Relaxed structures from a DFT study of these cases:
- trichloro(cyclopentadienyl)hafnium adsorbed on a full inhibitor layer of bis(dimethylamino)dimethylsilane (bound by SiMe2(NMe2)2 + H* → SiC4H12N* + C2H7N; 1.7 per nm²) on amorphous HfO2 with 6.7 OH per nm²
- the reaction O-H* + HfCpCl3 → O-Hf(C5H5)Cl2* + HCl (HfCpCl3 = trichloro(cyclopentadienyl)hafnium) at a full inhibitor layer of bis(dimethylamino)dimethylsilane (bound by SiMe2(NMe2)2 + H* → SiC4H12N* + C2H7N; 1.7 per nm²) on amorphous HfO2 with 6.7 OH per nm²
- the reaction O-H* + HfCpCl3 → O-HfCl3* + CpH (HfCpCl3 = trichloro(cyclopentadienyl)hafnium) at a full inhibitor layer of bis(dimethylamino)dimethylsilane (bound by SiMe2(NMe2)2 + H* → SiC4H12N* + C2H7N; 1.7 per nm²) on amorphous HfO2 with 6.7 OH per nm²
- the reaction O-[C4H12NSi]* + HfCpCl3 → O-Hf(C5H5)Cl2* + [C4H12NSi]Cl (HfCpCl3 = trichloro(cyclopentadienyl)hafnium) at a full inhibitor layer of bis(dimethylamino)dimethylsilane (bound by SiMe2(NMe2)2 + H* → SiC4H12N* + C2H7N; 1.7 per nm²) on amorphous HfO2 with 6.7 OH per nm²
- trichloro(cyclopentadienyl)hafnium adsorbed on a full inhibitor layer of bis(dimethylamino)dimethylsilane (bound by SiMe2(NMe2)2 + H* → SiC4H12N* + C2H7N; 1.7 per nm²), less one molecule per cell, on amorphous HfO2 with 6.7 OH per nm²
- the reaction O-H* + HfCpCl3 → O-HfCl3* + CpH (HfCpCl3 = trichloro(cyclopentadienyl)hafnium) at a full inhibitor layer of bis(dimethylamino)dimethylsilane (bound by SiMe2(NMe2)2 + H* → SiC4H12N* + C2H7N; 1.7 per nm²), less one molecule per cell, on amorphous HfO2 with 6.7 OH per nm²
- the reaction O-H* + HfCpCl3 → O-Hf(C5H5)Cl2* + HCl (HfCpCl3 = trichloro(cyclopentadienyl)hafnium) at a full inhibitor layer of bis(dimethylamino)dimethylsilane (bound by SiMe2(NMe2)2 + H* → SiC4H12N* + C2H7N; 1.7 per nm²), less one molecule per cell, on amorphous HfO2 with 6.7 OH per nm²
- the reaction O-[C4H12NSi]* + HfCpCl3 → O-Hf(C5H5)Cl2* + [C4H12NSi]Cl (HfCpCl3 = trichloro(cyclopentadienyl)hafnium) at a full inhibitor layer of bis(dimethylamino)dimethylsilane (bound by SiMe2(NMe2)2 + H* → SiC4H12N* + C2H7N; 1.7 per nm²), less one molecule per cell, on amorphous HfO2 with 6.7 OH per nm²

They can include metastable forms and reference structures, such as a clean host or a free molecule. Learned potentials proposed many of the starting structures, and made any amorphous part.

A slab (C13Cl3H41Hf29N2O63Si2), relaxed in r2SCAN+rVV10 with the first 49 atoms held:
153
Lattice="11.0452 0 0 -0.3012 10.8186 0 0 0 32.5" pbc="T T F"
H 3.936 6.808 6
O 4.147 7.473 6.655
H 0.503 1.544 7.021
H 2.618 3.776 7.005
O 1.034 0.885 7.479
O 1.971 3.436 7.627
H 6.892 8.544 7.691
O 1.544 9.102 7.869
O 9.528 8.735 8.066
Hf 3.057 7.979 8.209
H 4.377 10.627 8.22
O 2.018 6.307 8.3
O 4.565 9.685 8.312
O 6.901 8.257 8.61
Hf -0.088 9.996 8.559
O 10.165 4.413 8.75
Hf 2.333 1.742 8.914
O 4.261 1.958 8.916
Hf 1.026 4.792 8.981
H 6.879 6.044 8.958
O 9.872 0.572 9.287
O 6.962 5.309 9.578
O 7.571 2.533 9.751
Hf 8.725 8.243 9.782
O 1.72 0.124 9.932
Hf 5.617 9.168 10.042
O 1.548 3.061 10.13
Hf 8.717 4.309 10.109
O 3.958 7.954 10.117
Hf 5.618 2.347 10.356
O 9.403 6.454 10.389
O 10.53 9.066 10.431
O 5.564 0.263 10.567
Hf 8.797 1.012 10.78
O 7.66 9.826 10.836
O 0.983 5.385 10.872
O 5.046 4.194 10.951
O 6.887 7.56 10.973
O 9.74 2.813 11.216
Hf 6.206 5.764 11.69
O 1.466 8.172 11.661
Hf 0.733 10.249 11.7
Hf -0.152 6.857 11.828
Hf 0.517 3.438 11.92
O 7.726 4.499 11.956
O 4.279 2.079 12.061
O 6.846 1.814 12.203
Hf 3.387 7.977 12.179
O 5.192 9.052 12.168
O 9.962 0.168 12.267
O 0.989 1.483 12.349
O 4.177 6.116 12.339
O 2.791 10.18 12.549
Hf 5.151 0.299 12.633
O 10.297 5.037 12.601
Hf 7.387 8.707 12.735
Hf 4.033 3.982 12.801
O 9.411 8.098 12.787
O 2.078 3.928 13.156
O 6.747 6.897 13.459
O 6.691 10.464 13.485
Hf 7.492 3.139 13.597
O 5.798 4.277 13.602
O 0.458 9.908 13.732
O 0.384 6.876 13.919
Hf 10.797 1.065 13.998
O -0.06 3.155 14.233
O 3.02 8.118 14.24
O 8.869 1.736 14.266
O 4.434 0.127 14.526
Hf 10.237 5.158 14.587
Hf 10.163 8.598 14.743
O 8.29 4.712 14.804
O 7.952 8.775 14.824
Hf 2.257 10.084 14.764
H 5.789 4.915 14.895
O 3.224 5.215 15.037
Hf 7.914 0.143 15.133
O 1.575 1.219 15.093
O 6.566 1.881 15.073
O 3.884 2.826 15.087
Hf 1.877 3.327 15.144
Hf 7.432 6.724 15.358
Hf 1.945 6.798 15.371
O 9.633 10.523 15.401
O 9.468 6.849 15.629
O 0.762 5.049 15.827
O 5.871 5.37 15.814
O 1.005 8.624 15.862
Hf 4.911 1.382 16.038
O 6.243 10.738 16.701
Hf 4.206 4.775 16.835
O 3.136 10.698 16.78
O 6.647 7.709 16.927
H 6.148 9.797 16.949
O 2.418 3.595 17.229
H 7.522 4.379 17.228
O 2.988 6.561 17.169
O 5.05 2.899 17.469
H 6.07 7.204 17.516
H 8.189 2.795 17.551
H 1.719 4.14 17.615
H 0.181 10.032 17.706
H 3.041 7.345 17.779
H 0.81 0.911 18.029
C 7.969 3.766 18.01
H 5.758 3.023 18.182
H 8.916 4.216 18.333
Si 2.551 10.436 18.294
C 0.716 10.711 18.372
O 5.139 5.483 18.489
H 5.028 9.134 18.699
N 2.948 8.8 18.844
H 7.921 6.73 19.023
N 7.023 3.594 19.115
H 3.403 1.838 19.262
H 0.996 8.149 19.305
H 4.8 0.771 19.372
H 4.569 7.606 19.448
C 4.309 8.665 19.372
H 0.322 10.594 19.385
C 3.711 0.809 19.461
H 7.746 1.687 19.609
Si 6.192 5.066 19.652
Cl 0.225 4.844 19.834
C 1.988 8.171 19.755
C 7.42 6.432 19.947
H 2.291 7.136 19.946
C 7.537 2.648 20.094
H 1.159 1.906 20.29
H 6.926 7.323 20.346
H 4.421 9.123 20.366
H 3.46 0.557 20.497
H 8.472 3.001 20.553
H 8.181 6.124 20.668
H 1.926 8.68 20.73
H 6.811 2.477 20.888
H 4.723 3.671 21.025
C 5.271 4.6 21.202
C 1.035 2.058 21.351
H 4.541 5.375 21.452
H 9.937 1.546 21.673
H 3.039 2.792 21.994
C 10.882 1.871 22.081
Hf 0.33 4.301 22.11
H 5.924 4.459 22.066
C 2.025 2.522 22.248
Cl 9.279 4.88 22.973
Cl 1.801 5.887 22.989
C 0.09 2.209 23.433
C 1.44 2.614 23.537
H 10.415 2.193 24.236
H 1.932 2.963 24.431

A slab (C13Cl3H41Hf29N2O63Si2), relaxed in r2SCAN+rVV10 with the first 49 atoms held:
153
Lattice="11.0452 0 0 -0.3012 10.8186 0 0 0 32.5" pbc="T T F"
H 3.936 6.808 6
O 4.147 7.473 6.655
H 0.503 1.544 7.021
H 2.618 3.776 7.005
O 1.034 0.885 7.479
O 1.971 3.436 7.627
H 6.892 8.544 7.691
O 1.544 9.102 7.869
O 9.528 8.735 8.066
Hf 3.057 7.979 8.209
H 4.377 10.627 8.22
O 2.018 6.307 8.3
O 4.565 9.685 8.312
O 6.901 8.257 8.61
Hf -0.088 9.996 8.559
O 10.165 4.413 8.75
Hf 2.333 1.742 8.914
O 4.261 1.958 8.916
Hf 1.026 4.792 8.981
H 6.879 6.044 8.958
O 9.872 0.572 9.287
O 6.962 5.309 9.578
O 7.571 2.533 9.751
Hf 8.725 8.243 9.782
O 1.72 0.124 9.932
Hf 5.617 9.168 10.042
O 1.548 3.061 10.13
Hf 8.717 4.309 10.109
O 3.958 7.954 10.117
Hf 5.618 2.347 10.356
O 9.403 6.454 10.389
O 10.53 9.066 10.431
O 5.564 0.263 10.567
Hf 8.797 1.012 10.78
O 7.66 9.826 10.836
O 0.983 5.385 10.872
O 5.046 4.194 10.951
O 6.887 7.56 10.973
O 9.74 2.813 11.216
Hf 6.206 5.764 11.69
O 1.466 8.172 11.661
Hf 0.733 10.249 11.7
Hf -0.152 6.857 11.828
Hf 0.517 3.438 11.92
O 7.726 4.499 11.956
O 4.279 2.079 12.061
O 6.846 1.814 12.203
Hf 3.387 7.977 12.179
O 5.192 9.052 12.168
O 9.966 0.174 12.264
O 4.181 6.121 12.346
O 0.995 1.489 12.353
Hf 5.152 0.298 12.632
O 10.293 5.039 12.6
O 2.789 10.187 12.55
Hf 7.385 8.703 12.739
Hf 4.04 3.964 12.818
O 9.409 8.102 12.79
O 2.074 3.978 13.148
O 6.752 6.897 13.466
O 6.697 10.466 13.483
Hf 7.492 3.148 13.591
O 5.808 4.298 13.611
O 0.455 9.911 13.732
O 0.382 6.878 13.918
Hf 10.792 1.067 13.997
O -0.056 3.158 14.222
O 3.012 8.121 14.24
O 8.866 1.742 14.274
O 4.455 0.087 14.532
Hf 10.24 5.159 14.586
Hf 10.158 8.605 14.745
O 8.294 4.716 14.81
O 7.945 8.775 14.836
Hf 2.255 10.088 14.765
O 3.87 2.79 14.926
H 5.784 4.924 14.921
Hf 7.903 0.149 15.136
O 1.565 1.223 15.09
O 6.557 1.888 15.055
Hf 1.883 3.329 15.115
O 3.233 5.233 15.069
Hf 7.442 6.722 15.371
Hf 1.932 6.807 15.365
O 9.624 10.527 15.397
O 9.48 6.851 15.631
O 0.767 5.041 15.827
O 5.869 5.388 15.837
O 0.999 8.633 15.864
Hf 4.879 1.421 15.99
O 6.227 10.786 16.709
O 3.109 10.749 16.766
Hf 4.195 4.875 16.871
O 6.723 7.669 16.994
H 6.114 9.862 16.994
H 8.098 3.412 17.24
O 2.494 3.56 17.178
O 2.966 6.628 17.18
O 5.087 2.981 17.392
H 1.774 4.018 17.632
H 6.138 7.182 17.59
H 0.077 10.199 17.671
H 7.996 5.095 17.753
H 2.974 7.429 17.773
H 0.797 1.069 17.941
H 5.847 3.168 18.005
C 8.143 4.075 18.113
C 0.952 0.052 18.31
Si 2.474 10.525 18.268
H 9.153 4.015 18.543
O 5.097 5.53 18.561
N 2.799 8.87 18.822
H 4.892 9.146 18.836
H 7.268 1.638 18.945
N 7.119 3.739 19.098
H 0.803 8.261 19.105
H 3.343 1.914 19.209
H 0.56 -0.001 19.33
H 4.719 0.825 19.396
C 3.629 0.886 19.441
C 4.111 8.689 19.45
H 7.845 6.794 19.524
H 4.335 7.622 19.529
C 1.755 8.245 19.637
C 7.35 2.434 19.698
Si 6.097 5.023 19.738
H 2.018 7.2 19.828
Cl 0.779 4.45 19.875
H 8.358 2.357 20.13
C 7.117 6.492 20.281
H 3.328 0.675 20.472
H 6.621 2.234 20.482
H 6.465 7.351 20.455
H 4.161 9.131 20.456
H 1.626 8.736 20.615
H 4.533 3.446 20.841
H 8.939 4.356 21.024
C 5.14 4.299 21.157
H 7.646 6.292 21.214
H 4.459 5.059 21.549
H 5.779 3.975 21.983
C 9.371 4.294 22.011
Hf 0.796 4.306 22.21
H 9.625 2.101 22.319
H 9.612 6.436 22.575
Cl 2.109 2.44 22.701
C 9.729 3.108 22.695
C 9.719 5.392 22.832
Cl 2.052 6.156 22.893
C 10.28 3.474 23.949
C 10.273 4.883 24.035
H 10.668 2.792 24.689
H 10.656 5.474 24.852

A slab (C13Cl3H41Hf29N2O63Si2), relaxed in r2SCAN+rVV10 with the first 49 atoms held:
153
Lattice="11.0452 0 0 -0.3012 10.8186 0 0 0 32.5" pbc="T T F"
H 3.936 6.808 6
O 4.147 7.473 6.655
H 0.503 1.544 7.021
H 2.618 3.776 7.005
O 1.034 0.885 7.479
O 1.971 3.436 7.627
H 6.892 8.544 7.691
O 1.544 9.102 7.869
O 9.528 8.735 8.066
Hf 3.057 7.979 8.209
H 4.377 10.627 8.22
O 2.018 6.307 8.3
O 4.565 9.685 8.312
O 6.901 8.257 8.61
Hf -0.088 9.996 8.559
O 10.165 4.413 8.75
Hf 2.333 1.742 8.914
O 4.261 1.958 8.916
Hf 1.026 4.792 8.981
H 6.879 6.044 8.958
O 9.872 0.572 9.287
O 6.962 5.309 9.578
O 7.571 2.533 9.751
Hf 8.725 8.243 9.782
O 1.72 0.124 9.932
Hf 5.617 9.168 10.042
O 1.548 3.061 10.13
Hf 8.717 4.309 10.109
O 3.958 7.954 10.117
Hf 5.618 2.347 10.356
O 9.403 6.454 10.389
O 10.53 9.066 10.431
O 5.564 0.263 10.567
Hf 8.797 1.012 10.78
O 7.66 9.826 10.836
O 0.983 5.385 10.872
O 5.046 4.194 10.951
O 6.887 7.56 10.973
O 9.74 2.813 11.216
Hf 6.206 5.764 11.69
O 1.466 8.172 11.661
Hf 0.733 10.249 11.7
Hf -0.152 6.857 11.828
Hf 0.517 3.438 11.92
O 7.726 4.499 11.956
O 4.279 2.079 12.061
O 6.846 1.814 12.203
Hf 3.387 7.977 12.179
O 5.192 9.052 12.168
O 9.96 0.166 12.266
O 0.985 1.48 12.347
O 4.176 6.112 12.334
O 2.794 10.176 12.545
Hf 5.147 0.299 12.633
O 10.298 5.034 12.598
Hf 7.385 8.703 12.739
Hf 4.028 3.996 12.785
O 9.407 8.096 12.787
O 2.081 3.891 13.158
O 6.742 6.89 13.46
O 6.686 10.46 13.49
Hf 7.487 3.129 13.605
O 5.786 4.254 13.608
O 0.46 9.907 13.731
O 0.385 6.873 13.912
Hf 10.798 1.063 13.998
O -0.065 3.151 14.239
O 3.03 8.118 14.239
O 8.868 1.728 14.262
O 4.418 0.162 14.522
Hf 10.234 5.155 14.584
Hf 10.165 8.593 14.745
O 8.287 4.704 14.808
O 7.948 8.768 14.828
Hf 2.257 10.086 14.767
H 5.791 4.903 14.894
O 3.215 5.197 15.006
Hf 7.917 0.135 15.136
O 1.578 1.215 15.095
O 6.573 1.871 15.092
O 3.883 2.843 15.199
Hf 1.873 3.327 15.156
Hf 7.431 6.711 15.363
Hf 1.952 6.794 15.365
O 9.635 10.518 15.399
O 9.469 6.844 15.624
O 0.758 5.051 15.82
O 5.872 5.357 15.813
O 1.005 8.617 15.856
Hf 4.926 1.355 16.073
O 6.256 10.713 16.71
Hf 4.203 4.716 16.806
O 3.16 10.657 16.776
O 6.661 7.677 16.948
H 6.17 9.773 16.965
O 2.989 6.528 17.146
O 2.363 3.63 17.262
H 7.526 4.338 17.4
O 5.036 2.858 17.508
H 6.079 7.164 17.527
H 1.679 4.243 17.566
H 8.098 2.709 17.718
H 3.059 7.301 17.767
H 0.22 10.005 17.773
H 0.89 0.892 18.015
C 7.903 3.683 18.187
H 5.705 2.987 18.264
Si 2.604 10.393 18.304
C 0.778 10.703 18.399
O 5.102 5.443 18.472
H 8.851 4.083 18.565
H 5.068 9.045 18.737
N 2.977 8.75 18.841
H 3.61 1.77 19.221
N 6.895 3.534 19.24
H 7.812 6.676 19.272
H 1.006 8.147 19.277
H 4.909 0.598 19.406
H 4.56 7.514 19.444
C 4.326 8.58 19.388
H 0.404 10.647 19.424
C 3.824 0.728 19.458
Si 6.035 5.011 19.723
C 1.994 8.134 19.735
H 7.613 1.637 19.78
Cl 10.814 5.479 19.828
H 10.445 2.196 19.899
H 1.947 3 19.888
H 2.267 7.089 19.911
C 7.225 6.375 20.143
C 7.321 2.58 20.257
H 4.429 9.013 20.395
H 3.518 0.536 20.492
H 6.691 7.261 20.497
H 1.939 8.629 20.718
C 0.032 2.289 20.769
C 1.386 2.712 20.765
H 8.179 2.946 20.839
H 6.507 2.369 20.95
H 4.41 3.619 20.92
H 7.915 6.069 20.932
C 4.964 4.529 21.17
H 4.236 5.321 21.365
Hf 0.119 4.479 21.913
C 10.698 2.045 22.108
C 1.842 2.725 22.103
H 5.524 4.353 22.091
H 9.721 1.736 22.447
H 2.822 3.03 22.437
C 0.767 2.327 22.936
Cl 1.649 5.887 22.978
Cl 9.178 4.772 23.12
H 0.787 2.267 24.015

A slab (C8H36Hf28N2O63Si2), relaxed in r2SCAN+rVV10 with the first 49 atoms held:
139
Lattice="11.0452 0 0 -0.3012 10.8186 0 0 0 30" pbc="T T F"
H 3.936 6.808 6
O 4.147 7.473 6.655
H 0.503 1.544 7.021
H 2.618 3.776 7.005
O 1.034 0.885 7.479
O 1.971 3.436 7.627
H 6.892 8.544 7.691
O 1.544 9.102 7.87
O 9.528 8.735 8.066
Hf 3.057 7.979 8.209
H 4.377 10.627 8.22
O 2.018 6.307 8.3
O 4.565 9.685 8.312
O 6.901 8.257 8.61
Hf -0.088 9.996 8.559
O 10.165 4.413 8.75
Hf 2.333 1.742 8.914
O 4.261 1.958 8.916
Hf 1.026 4.792 8.981
H 6.879 6.044 8.958
O 9.872 0.572 9.287
O 6.962 5.309 9.578
O 7.571 2.533 9.751
Hf 8.725 8.243 9.782
O 1.72 0.124 9.932
Hf 5.617 9.168 10.042
O 1.548 3.061 10.13
Hf 8.717 4.309 10.109
O 3.958 7.954 10.117
Hf 5.618 2.347 10.356
O 9.403 6.454 10.389
O 10.53 9.066 10.431
O 5.564 0.263 10.567
Hf 8.797 1.012 10.78
O 7.66 9.826 10.836
O 0.983 5.385 10.872
O 5.046 4.194 10.951
O 6.887 7.56 10.973
O 9.74 2.813 11.216
Hf 6.206 5.764 11.69
O 1.466 8.172 11.661
Hf 0.733 10.249 11.7
Hf -0.152 6.857 11.828
Hf 0.517 3.438 11.92
O 7.726 4.499 11.956
O 4.279 2.079 12.061
O 6.846 1.814 12.203
Hf 3.387 7.977 12.179
O 5.192 9.052 12.168
O 9.964 0.171 12.265
O 4.179 6.118 12.344
O 0.994 1.487 12.351
O 2.79 10.184 12.548
Hf 5.151 0.298 12.633
O 10.292 5.038 12.599
Hf 7.384 8.703 12.738
Hf 4.038 3.972 12.812
O 9.409 8.101 12.789
O 2.075 3.956 13.151
O 6.749 6.896 13.464
O 6.694 10.465 13.483
Hf 7.49 3.142 13.595
O 5.804 4.289 13.609
O 0.457 9.911 13.731
O 0.384 6.876 13.914
Hf 10.794 1.066 13.996
O -0.058 3.156 14.227
O 3.02 8.121 14.239
O 8.867 1.74 14.271
O 4.444 0.101 14.53
Hf 10.237 5.158 14.584
Hf 10.16 8.603 14.743
O 8.292 4.712 14.817
O 7.945 8.773 14.833
Hf 2.255 10.086 14.765
H 5.789 4.919 14.912
O 3.875 2.805 14.997
Hf 7.908 0.146 15.134
O 1.569 1.221 15.092
O 6.559 1.884 15.061
Hf 1.881 3.326 15.124
O 3.23 5.224 15.05
Hf 7.441 6.721 15.368
Hf 1.94 6.804 15.36
O 9.627 10.524 15.395
O 9.478 6.85 15.627
O 0.763 5.048 15.825
O 5.871 5.377 15.831
O 1.003 8.626 15.857
Hf 4.893 1.401 16.014
O 6.237 10.769 16.707
O 3.117 10.725 16.775
Hf 4.199 4.822 16.851
O 6.709 7.67 16.983
H 6.136 9.839 16.984
O 2.428 3.608 17.21
O 2.969 6.594 17.17
O 5.032 2.932 17.432
H 1.709 4.168 17.533
H 7.64 4.573 17.527
H 6.129 7.172 17.575
H 8.162 2.904 17.669
H 0.115 9.983 17.733
H 3.012 7.389 17.769
H 0.736 0.887 17.89
H 5.722 3.053 18.167
C 7.958 3.815 18.244
Si 2.49 10.477 18.277
C 0.652 10.725 18.322
O 5.093 5.511 18.534
H 8.892 4.14 18.72
H 4.974 9.209 18.715
N 2.9 8.842 18.832
H 3.265 1.893 19.208
N 6.892 3.571 19.217
H 0.944 8.198 19.273
H 0.274 10.714 19.347
H 4.676 0.857 19.43
H 7.772 6.716 19.382
H 4.534 7.664 19.44
C 4.256 8.72 19.375
C 3.583 0.878 19.455
H 7.48 1.591 19.589
C 1.934 8.205 19.73
Si 6.017 5.008 19.77
H 2.232 7.166 19.908
C 7.255 2.508 20.146
C 7.222 6.345 20.251
H 4.349 9.168 20.375
H 3.272 0.659 20.481
H 8.142 2.759 20.744
H 6.705 7.2 20.695
H 1.868 8.704 20.709
H 6.429 2.296 20.825
H 4.325 3.636 20.948
H 7.947 5.981 20.984
C 4.952 4.494 21.207
H 4.285 5.32 21.468
H 5.528 4.241 22.099

A slab (C13Cl3H41Hf29N2O63Si2), relaxed in r2SCAN+rVV10 with the first 49 atoms held:
153
Lattice="11.0452 0 0 -0.3012 10.8186 0 0 0 32.5" pbc="T T F"
H 3.936 6.808 6
O 4.147 7.473 6.655
H 0.503 1.544 7.021
H 2.618 3.776 7.005
O 1.034 0.885 7.479
O 1.971 3.436 7.627
H 6.892 8.544 7.691
O 1.544 9.102 7.869
O 9.528 8.735 8.066
Hf 3.057 7.979 8.209
H 4.377 10.627 8.22
O 2.018 6.307 8.3
O 4.565 9.685 8.312
O 6.901 8.257 8.61
Hf -0.088 9.996 8.559
O 10.165 4.413 8.75
Hf 2.333 1.742 8.914
O 4.261 1.958 8.916
Hf 1.026 4.792 8.981
H 6.879 6.044 8.958
O 9.872 0.572 9.287
O 6.962 5.309 9.578
O 7.571 2.533 9.751
Hf 8.725 8.243 9.782
O 1.72 0.124 9.932
Hf 5.617 9.168 10.042
O 1.548 3.061 10.13
Hf 8.717 4.309 10.109
O 3.958 7.954 10.117
Hf 5.618 2.347 10.356
O 9.403 6.454 10.389
O 10.53 9.066 10.431
O 5.564 0.263 10.567
Hf 8.797 1.012 10.78
O 7.66 9.826 10.836
O 0.983 5.385 10.872
O 5.046 4.194 10.951
O 6.887 7.56 10.973
O 9.74 2.813 11.216
Hf 6.206 5.764 11.69
O 1.466 8.172 11.661
Hf 0.733 10.249 11.7
Hf -0.152 6.857 11.828
Hf 0.517 3.438 11.92
O 7.726 4.499 11.956
O 4.279 2.079 12.061
O 6.846 1.814 12.203
Hf 3.387 7.977 12.179
O 5.192 9.052 12.168
O 9.962 0.186 12.268
O 4.165 6.127 12.344
O 0.995 1.492 12.365
Hf 5.169 0.311 12.644
O 10.311 5.034 12.624
O 2.776 10.199 12.567
Hf 7.387 8.688 12.75
Hf 4.028 3.949 12.824
O 9.406 8.091 12.854
O 2.052 4.029 13.155
O 6.724 6.911 13.438
O 6.726 10.447 13.509
Hf 7.447 3.172 13.576
O 5.791 4.362 13.623
O 0.435 9.907 13.734
Hf 10.786 1.069 14.007
O 0.355 6.863 13.95
O -0.032 3.151 14.247
O 3.035 8.11 14.228
O 8.857 1.789 14.304
O 4.485 0.089 14.534
Hf 10.291 5.099 14.623
O 3.841 2.733 14.672
O 8.272 4.848 14.694
Hf 10.203 8.609 14.793
Hf 2.269 10.104 14.752
H 5.596 5.211 14.932
O 7.929 8.695 14.938
O 6.495 1.896 14.952
O 1.562 1.205 15.1
Hf 1.919 3.331 15.124
Hf 7.879 0.209 15.155
O 3.246 5.16 15.156
Hf 7.497 6.673 15.333
Hf 1.969 6.802 15.36
O 9.591 10.524 15.381
O 0.855 5.035 15.831
O 5.745 5.696 15.817
O 9.596 6.781 15.833
O 1.027 8.653 15.827
Hf 4.793 1.538 15.943
O 6.501 0.198 16.72
O 3.163 10.786 16.719
Hf 4.199 5 16.987
O 5.447 3.225 17.131
O 2.875 3.292 17.096
H 6.399 3.38 17.097
O 3 6.764 17.125
Cl 9.426 3.932 17.333
O 7.508 6.9 17.38
H 5.059 8.716 17.446
H 6.153 10.359 17.422
H 2.992 7.573 17.767
H 0.443 10.308 17.88
H 2.604 3.16 18.036
Hf 9.152 6.248 18.014
H 8.166 1.374 18.142
H 9.863 0.942 18.169
H 8.154 9.482 18.25
Si 2.848 10.475 18.299
H 1.23 1.082 18.473
C 4.799 8.591 18.5
C 1.362 0.004 18.618
Cl -0.165 7.733 18.615
C 8.929 0.854 18.737
N 3.352 8.82 18.679
H 5.046 7.564 18.778
H 1.707 5.27 18.925
O 4.345 5.264 18.948
H 5.302 0.741 19.01
C 8.263 10.249 19.008
H 5.413 9.254 19.124
C 4.251 0.764 19.306
H 3.918 1.8 19.26
H 0.558 3.976 19.305
H 0.688 10.573 19.613
C 1.405 4.554 19.692
H 5.883 2.871 19.905
N 2.51 3.647 20.034
C 2.949 8.385 20.024
C 9.022 1.46 20.101
H 3.061 7.304 20.09
Cl 8.521 5.68 20.235
H 1.906 8.633 20.21
H 9.241 2.504 20.281
Si 4.041 4.491 20.349
C 8.154 10.07 20.34
H 4.226 0.471 20.36
H 1.041 5.122 20.561
H 1.22 2.124 20.721
C 5.462 3.37 20.776
H 3.572 8.84 20.807
H 7.921 9.137 20.838
C 8.735 0.514 21.017
C 2.06 2.727 21.08
H 6.245 4.012 21.19
H 2.863 2.051 21.371
H 5.228 2.615 21.529
C 3.827 5.621 21.825
H 4.606 6.388 21.844
H 2.859 6.12 21.885
H 1.719 3.263 21.977
H 8.702 0.655 22.089
H 3.945 5.023 22.734

A slab (C8Cl3H35Hf29N2O63Si2), relaxed in r2SCAN+rVV10 with the first 49 atoms held:
142
Lattice="11.0452 0 0 -0.3012 10.8186 0 0 0 32.5" pbc="T T F"
H 3.936 6.808 6
O 4.147 7.473 6.655
H 0.503 1.544 7.021
H 2.618 3.776 7.005
O 1.034 0.885 7.479
O 1.971 3.436 7.627
H 6.892 8.544 7.691
O 1.544 9.102 7.869
O 9.528 8.735 8.066
Hf 3.057 7.979 8.209
H 4.377 10.627 8.22
O 2.018 6.307 8.3
O 4.565 9.685 8.312
O 6.901 8.257 8.61
Hf -0.088 9.996 8.559
O 10.165 4.413 8.75
Hf 2.333 1.742 8.914
O 4.261 1.958 8.916
Hf 1.026 4.792 8.981
H 6.879 6.044 8.958
O 9.872 0.572 9.287
O 6.962 5.309 9.578
O 7.571 2.533 9.751
Hf 8.725 8.243 9.782
O 1.72 0.124 9.932
Hf 5.617 9.168 10.042
O 1.548 3.061 10.13
Hf 8.717 4.309 10.109
O 3.958 7.954 10.117
Hf 5.618 2.347 10.356
O 9.403 6.454 10.389
O 10.53 9.066 10.431
O 5.564 0.263 10.567
Hf 8.797 1.012 10.78
O 7.66 9.826 10.836
O 0.983 5.385 10.872
O 5.046 4.194 10.951
O 6.887 7.56 10.973
O 9.74 2.813 11.216
Hf 6.206 5.764 11.69
O 1.466 8.172 11.661
Hf 0.733 10.249 11.7
Hf -0.152 6.857 11.828
Hf 0.517 3.438 11.92
O 7.726 4.499 11.956
O 4.279 2.079 12.061
O 6.846 1.814 12.203
Hf 3.387 7.977 12.179
O 5.192 9.052 12.168
O 9.963 0.186 12.267
O 0.998 1.492 12.361
O 4.179 6.13 12.358
Hf 5.171 0.31 12.641
O 10.286 5.035 12.599
O 2.782 10.193 12.567
Hf 7.384 8.69 12.749
Hf 4.033 3.947 12.83
O 9.406 8.114 12.825
O 2.056 4.028 13.155
O 6.778 6.879 13.453
O 6.721 10.46 13.487
Hf 7.457 3.164 13.585
O 5.796 4.348 13.639
O 0.445 9.914 13.731
O 0.395 6.857 13.905
Hf 10.781 1.068 14
O -0.047 3.15 14.223
O 3.022 8.109 14.239
O 8.85 1.769 14.307
O 4.486 0.068 14.538
Hf 10.272 5.139 14.587
O 3.835 2.736 14.696
Hf 2.263 10.091 14.748
O 8.29 4.75 14.811
Hf 10.173 8.616 14.767
O 7.885 8.729 14.915
O 6.49 1.885 14.963
H 5.661 5.118 14.976
O 1.554 1.211 15.101
Hf 1.89 3.327 15.117
Hf 7.873 0.184 15.151
O 3.219 5.171 15.16
Hf 7.517 6.671 15.348
Hf 1.933 6.801 15.353
O 9.587 10.52 15.381
O 9.544 6.831 15.625
O 0.788 5.014 15.837
O 0.998 8.635 15.84
Hf 4.797 1.521 15.934
O 5.783 5.612 15.866
O 3.135 10.776 16.718
O 6.539 0.19 16.765
Hf 4.17 4.982 16.975
O 2.796 3.332 17.101
O 2.966 6.747 17.132
O 5.367 3.174 17.193
H 6.319 3.33 17.25
H 6.108 10.25 17.343
O 7.352 7.159 17.369
H 4.985 8.728 17.541
H 2.939 7.549 17.763
H 0.337 10.083 17.894
H 2.53 3.204 18.041
H 0.988 0.956 18.239
Cl 8.578 4.157 18.292
Si 2.729 10.481 18.277
C 0.916 10.746 18.537
C 4.682 8.616 18.586
Hf 8.38 6.469 18.74
N 3.232 8.838 18.698
Cl 10.463 7.525 18.82
O 4.365 5.294 18.943
H 1.703 5.37 18.873
H 4.918 7.593 18.88
H 5.125 0.775 19.03
H 0.53 4.09 19.189
H 5.268 9.289 19.228
C 4.073 0.787 19.326
H 3.734 1.821 19.274
C 1.366 4.651 19.62
H 0.588 10.613 19.569
H 5.77 2.851 19.939
N 2.448 3.733 20.001
C 2.756 8.39 20.01
H 2.904 7.314 20.09
H 1.693 8.597 20.12
Si 3.993 4.544 20.338
H 4.039 0.485 20.376
H 0.976 5.213 20.482
H 1.142 2.206 20.637
C 5.366 3.377 20.803
Cl 7.277 6.872 20.764
H 3.3 8.867 20.838
C 1.957 2.821 21.033
H 6.166 3.996 21.221
H 2.749 2.155 21.37
H 5.094 2.643 21.564
C 3.76 5.675 21.813
H 4.5 6.476 21.826
H 1.567 3.363 21.907
H 2.769 6.127 21.881
H 3.911 5.083 22.722
